Relaxed structures: amorphous C65Si20N15 at 3.135 g/cm³

A learned potential made each cell by melting and quenching, and DFT then relaxed it at 0 K.

A cell of the glass, at a fixed density (C66N16Si20), relaxed in r2SCAN+rVV10:
102
Lattice="9.4208 0 0 0 9.4208 0 0 0 9.4208" pbc="T T T"
C 4.872 7.851 0.032
C 1.37 9.214 0.038
C 2.396 6.475 0.241
Si 7.364 6.763 0.244
C 0.356 7.989 0.169
C 7.781 0.125 0.346
N 5.41 3.787 0.425
N 7.827 5.166 0.426
C 3.922 8.735 0.469
C 8.672 1.416 0.575
N 1.091 4.024 0.6
N 3.171 2.504 0.921
C 1.232 7.103 0.927
C 8.391 8.203 0.861
C 7.954 2.652 1.045
C 5.733 7.2 1.028
Si 8.984 4.192 1.213
C 6.607 0.276 1.257
C 1.423 0.396 1.362
C 3.22 5.864 1.381
C 0.314 1.159 1.634
Si 2.388 3.969 1.735
C 3.773 9.082 1.784
C 4.815 6.128 1.869
C 6.245 8.404 1.928
Si 5.292 4.328 2.043
C 6.327 1.28 2.135
C 2.511 0.132 2.225
C 1.322 7.069 2.325
C 7.8 8.095 2.308
C 7.238 2.417 2.355
Si 3.713 1.883 2.462
C 2.46 6.259 2.563
C 4.993 8.907 2.722
N 9.225 4.586 2.837
N 3.869 3.616 2.925
N 6.657 3.677 2.882
C 0.051 1.513 2.961
C 5.27 0.941 3.118
C 1.077 4.145 3.2
C 8.198 1.882 3.411
C 4.628 6.523 3.357
C 0.579 7.709 3.396
C 8.616 8.065 3.425
C 2.435 0.856 3.501
C 4.503 7.943 3.676
Si 7.775 4.641 3.785
C 3.162 6.049 3.802
C 1.053 1.201 3.877
Si 6.322 6.31 4.035
Si 3.142 4.307 4.333
C 1.377 3.765 4.475
C 5.356 1.208 4.581
C 3.565 8.185 4.586
C 3.009 0.127 4.737
C 7.818 1.592 4.724
C 1.24 7.709 4.767
C 2.653 7.001 4.854
C 0.666 0.713 5.11
C 6.448 1.697 5.238
Si 8.133 7.976 5.226
C 4.132 0.928 5.417
C 8.768 0.851 5.525
C 8.362 4.25 5.461
N 6.64 7.175 5.48
C 1.692 9.104 5.459
C 0.37 3.799 5.608
N 4.129 4.042 5.661
C 0.165 7.08 5.728
Si 0.83 5.491 6.181
C 2.558 6.298 6.203
Si 3.633 2.509 6.291
N 8.297 9.282 6.434
C 7.469 4.382 6.549
C 0.625 2.937 6.774
Si 6.651 6.094 6.822
C 2.165 8.67 6.775
C 1.898 2.34 6.874
Si 3.834 5.168 6.914
Si 4.559 9.141 6.953
Si 6.238 1.994 7.057
C 2.269 7.362 7.18
N 5.974 0.364 7.632
N 4.712 2.526 7.628
C 7.587 3.258 7.607
N 5.108 6.111 7.591
C 2.91 0.134 7.691
C 2.003 1.28 7.728
C 9.009 2.655 7.703
Si 0.059 7.243 7.709
N 0.418 5.555 7.844
N 7.572 7.226 7.937
Si 7.43 9.063 7.916
C 4.494 7.355 8.126
N 3.072 4.351 8.206
C 2.934 7.342 8.484
C 0.996 0.922 8.563
C 9.327 1.714 8.703
Si 1.65 5.01 8.83
Si 4.046 3.183 9.037
C 2.772 8.784 8.961
Si 7.01 3.713 9.313

A cell of the glass, at a fixed density (C64N14Si20), relaxed in r2SCAN+rVV10:
98
Lattice="9.3161 0 0 0 9.3161 0 0 0 9.3161" pbc="T T T"
Si 3.526 2.462 0.182
Si 9.073 3.542 0.252
N 7.45 4.121 0.261
C 3.019 8.083 0.41
C 3.936 9.162 0.456
Si 6.736 0.767 0.581
N 7.567 6.865 0.569
N 8.421 0.252 0.809
Si 1.667 5.929 0.818
C 4.997 5.568 0.878
N 4.984 2.809 1.011
C 1.831 8.418 0.983
C 1.61 0.508 1.122
C 3.06 1.022 1.12
Si 6.817 5.446 1.148
N 0.874 7.459 1.084
Si 8.576 7.925 1.351
N 0.278 2.813 1.68
N 2.285 5.053 2.108
Si 0.304 1.155 2.342
Si 4 5.171 2.333
C 6.184 0.98 2.393
C 5.049 2.108 2.368
C 3.592 1.58 2.531
Si 1.28 3.773 2.699
C 5.725 8.825 2.723
C 7.089 5.207 2.927
C 6.611 7.823 3.02
C 8.073 8.056 3.085
C 4.392 8.679 3.234
C 3.489 0.368 3.342
C 2.533 2.495 3.319
C 8.542 5.577 3.25
C 6.792 3.824 3.524
C 8.333 0.169 3.629
C 7.044 0.947 3.644
C 5.458 3.111 3.629
C 4.763 6.328 3.584
C 6.257 6.518 3.601
C 8.809 6.865 3.624
C 1.531 1.481 3.765
C 4.3 4.082 3.839
C 3.98 7.501 3.793
C 0.102 4.527 3.889
C 2.259 0.211 3.962
C 3.218 3.28 4.335
Si 8.122 3.342 4.607
C 2.841 7.304 4.561
C 1.878 8.354 4.617
C 4.405 5.394 4.694
C 6.316 1.124 4.826
C 5.304 2.104 4.802
C 8.936 0.153 5.026
Si 0.391 1.813 5.124
C 6.662 6.485 5.067
C 9.262 6.923 5.051
Si 1.116 5.323 5.181
C 2.949 5.913 5.228
C 0.556 8.296 5.367
C 4.176 2.105 5.642
C 7.903 6.577 5.693
C 3.144 3.191 5.762
C 5.479 5.862 5.782
C 6.67 0.367 6.031
C 8.061 0.388 6.295
N 7.547 3.423 6.288
C 3.653 0.989 6.363
C 4.419 9.158 6.46
N 0.943 4.408 6.623
C 3.846 7.955 6.651
Si 6.617 4.749 6.822
C 3.286 5.837 6.806
C 4.582 6.661 6.789
C 0.615 8.633 6.843
C 5.766 9.122 6.832
C 2.379 1.005 6.93
Si 1.587 2.74 6.927
C 8.02 6.12 7.119
Si 8.026 2.104 7.247
Si 3.78 4.135 7.201
C 2.641 7.928 7.265
C 8.801 9.101 7.419
C 1.863 9.075 7.461
Si 0.51 5.648 7.683
C 2.32 6.594 7.717
N 5.382 3.997 7.789
C 5.295 6.889 8.114
C 5.806 8.407 8.173
N 0.167 2.346 8.287
Si 7.139 7.164 8.279
N 2.789 3.337 8.352
N 6.923 1.823 8.552
Si 0.376 0.629 8.872
Si 6.126 3.209 9.081
C 4.482 6.321 9.21
C 3.04 6.691 9.183
N 0.574 4.997 9.274
C 5.247 9.227 9.305

A cell of the glass, at a fixed density (C64N14Si20), relaxed in r2SCAN+rVV10:
98
Lattice="9.3161 0 0 0 9.3161 0 0 0 9.3161" pbc="T T T"
Si 5.333 2.501 0.001
N 5.364 6.493 0.012
C 9.143 6.983 0.016
C 2.612 2.655 0.425
C 1.164 7.03 0.36
Si 6.361 7.836 0.454
Si 3.749 6.537 0.594
N 8.063 7.573 0.708
C 3.63 1.729 0.77
Si 7.482 4.13 0.961
C 0.928 9.182 0.993
Si 1.27 4.839 1.076
C 3.426 8.182 1.218
C 6.426 1.589 1.284
C 8.873 1.623 1.284
C 1.817 8.065 1.368
C 7.604 2.424 1.562
C 1.96 3.207 1.594
C 9.051 0.247 1.917
C 0.764 2.327 2.038
N 3.399 5.602 1.998
C 8.044 8.38 2.045
C 3.704 1.672 2.182
C 6.446 8.589 2.188
C 5.974 0.661 2.275
N 7.296 5.293 2.312
C 4.445 4.899 2.559
N 0.794 5.42 2.589
C 4.097 8.097 2.605
C 2.986 2.875 2.767
C 1.793 7.807 2.861
C 4.812 1.15 3.009
Si 8.577 3.074 2.963
C 1.231 1.484 3.067
C 4.171 3.72 3.08
Si 5.86 5.85 3.125
C 5.524 7.762 3.123
Si 2.261 6.075 3.189
C 0.284 0.411 3.328
Si 8.632 5.87 3.257
C 8.525 7.732 3.394
C 3.071 8.168 3.475
C 0.651 8.255 3.632
C 2.24 2.127 3.895
Si 5.318 2.718 4.052
C 8.611 0.705 4.439
Si 3.631 0.923 4.425
C 8.122 2.197 4.419
C 5.598 8.111 4.632
C 8.038 8.559 4.689
N 8.78 5.121 4.796
N 5.801 5.427 4.837
N 2.631 5.542 4.766
C 3.229 8.455 4.882
C 6.934 2.884 5.033
C 0.887 8.081 5.076
C 1.737 2.855 5.175
Si 1.127 4.703 5.325
C 6.716 8.488 5.27
C 4.245 2.338 5.51
C 4.414 7.819 5.505
Si 0.194 1.923 5.573
Si 7.243 4.736 5.562
Si 4.227 5.888 5.561
C 9.029 8.13 5.75
C 2.05 8.337 5.701
C 2.936 2.72 6.052
C 6.545 2.376 6.403
C 5.155 2.247 6.614
C 6.744 8.828 6.681
N 8.827 2.787 6.905
C 4.439 8.412 6.881
N 0.984 5.217 6.961
C 9.056 8.809 6.988
C 2.085 8.643 7.081
N 4.184 5.265 7.186
N 7.271 5.434 7.208
C 7.587 2.204 7.261
C 3.084 2.639 7.409
C 5.619 8.819 7.42
C 7.849 9.297 7.397
C 3.336 8.745 7.656
C 0.921 9.047 7.713
C 4.434 2.429 7.763
Si 2.496 4.963 7.813
Si 8.876 5.674 7.958
Si 5.724 5.287 8.139
C 7.725 1.152 8.339
Si 0.362 2.944 8.381
C 2.196 3.122 8.441
C 5.673 9.215 8.828
C 0.711 0.31 9.042
C 6.496 1.092 9.147
C 9.04 1.409 9.119
N 6.111 4.048 9.246
C 2.142 6.006 9.212
Si 3.891 0.084 9.266
N 9.058 4.376 9.313

A cell of the glass, at a fixed density (C66N16Si20), relaxed in r2SCAN+rVV10:
102
Lattice="9.4208 0 0 0 9.4208 0 0 0 9.4208" pbc="T T T"
C 8.53 7.017 0.14
C 0.691 6.708 0.315
N 4.591 3.777 0.43
C 8.196 4.418 0.4
C 0.581 1.271 0.492
C 5.706 4.858 0.516
C 3.626 6.337 0.646
C 3.457 9.174 0.598
N 1.99 4.034 0.74
C 1.998 8.853 0.682
C 9.107 2.227 0.924
N 7.018 9.213 0.92
C 4.069 0.977 1.039
Si 0.561 4.947 0.994
C 4.924 5.983 1.084
C 6.91 4.353 1.337
C 1.51 7.471 1.328
C 1.226 0.413 1.444
C 2.807 6.863 1.602
Si 5.912 0.83 1.708
Si 3.362 3.596 1.715
Si 8.098 8.111 1.705
C 3.346 1.806 2.073
C 5.403 6.583 2.21
C 0.165 9.116 2.281
C 9.011 2.22 2.415
Si 6.507 2.923 2.43
C 2.007 1.188 2.468
C 7.315 5.183 2.472
N 0.296 5.035 2.649
C 6.734 6.337 2.705
C 0.956 7.915 2.703
C 3.275 7.375 2.798
C 9.156 0.846 3.124
C 0.889 1.923 3.105
N 3.24 4.612 3.091
C 4.623 7.371 3.051
C 8.146 3.094 3.303
C 8.428 4.636 3.277
C 7.359 7.494 3.321
N 5.712 0.471 3.358
N 5.312 3.146 3.641
Si 1.608 4.626 3.596
C 2.182 7.956 3.568
Si 4.49 1.553 3.925
Si 5.83 8.334 3.978
Si 2.487 0.296 4.078
C 1.218 2.885 4.113
C 8.446 0.521 4.312
C 8.46 7.407 4.331
Si 4.38 4.343 4.366
C 8.344 5.018 4.743
C 8.048 2.769 4.777
C 8.508 8.7 4.931
N 1.59 5.534 5.038
C 7.938 1.463 5.183
C 8.469 6.315 5.239
Si 2.151 7.131 5.176
N 5.129 5.628 5.266
C 1.221 2.692 5.428
C 8.265 3.901 5.558
N 5.47 8.286 5.648
N 4.79 1.522 5.692
N 3.51 3.728 5.702
C 1.595 0.239 5.752
Si 4.287 7.056 5.859
Si 1.923 4.231 6.018
C 1.272 1.549 6.295
C 8.147 8.855 6.264
Si 5.694 0.342 6.449
C 7.544 0.763 6.414
Si 3.483 2.222 6.443
C 1.588 8.387 6.371
C 5.656 5.201 6.476
C 8.546 6.532 6.64
C 8.393 3.956 7.053
C 8.312 7.83 7.178
Si 6.575 3.971 7.463
C 0.649 1.808 7.582
N 1.586 4.438 7.603
C 8.749 5.407 7.615
C 5.463 5.913 7.648
C 0.814 5.541 7.795
C 4.236 6.815 7.756
C 1.592 8.089 7.76
C 9.019 2.821 7.924
N 5.045 0.351 8.014
Si 7.579 1.439 8.072
N 3.41 2.61 8.062
N 6.26 2.507 8.273
C 1.571 6.688 8.425
C 0.984 0.978 8.625
C 8.165 8.106 8.573
Si 4.263 8.449 8.591
Si 2.941 4.186 8.704
C 6.378 5.343 8.668
C 3.133 6.129 8.674
C 1.654 9.113 8.688
Si 4.736 2.019 8.936
C 7.9 5.624 8.932
C 7.58 9.284 9.042
C 8.722 3.128 9.347
